Relaxed crystal structures

CuScTe2 (I-42d), relaxed in r2SCAN:
{"group": "I-42d", "cell": {"a": 6.239, "c": 12.493}, "sites": [["Cu", "4a", 0, 0, 0], ["Sc", "4b", 0, 0, 0.5], ["Te", "8d", 0.2233, 0.25, 0.125]]}

CuAlTe2 (Cmmm), relaxed in r2SCAN:
{"group": "Cmmm", "cell": {"a": 10.426, "b": 10.398, "c": 4.258}, "sites": [["Cu", "4g", 0.1733, 0, 0], ["Al", "4j", 0, 0.3354, 0.5], ["Te", "4i", 0, 0.184, 0], ["Te", "4h", 0.3066, 0, 0.5]]}
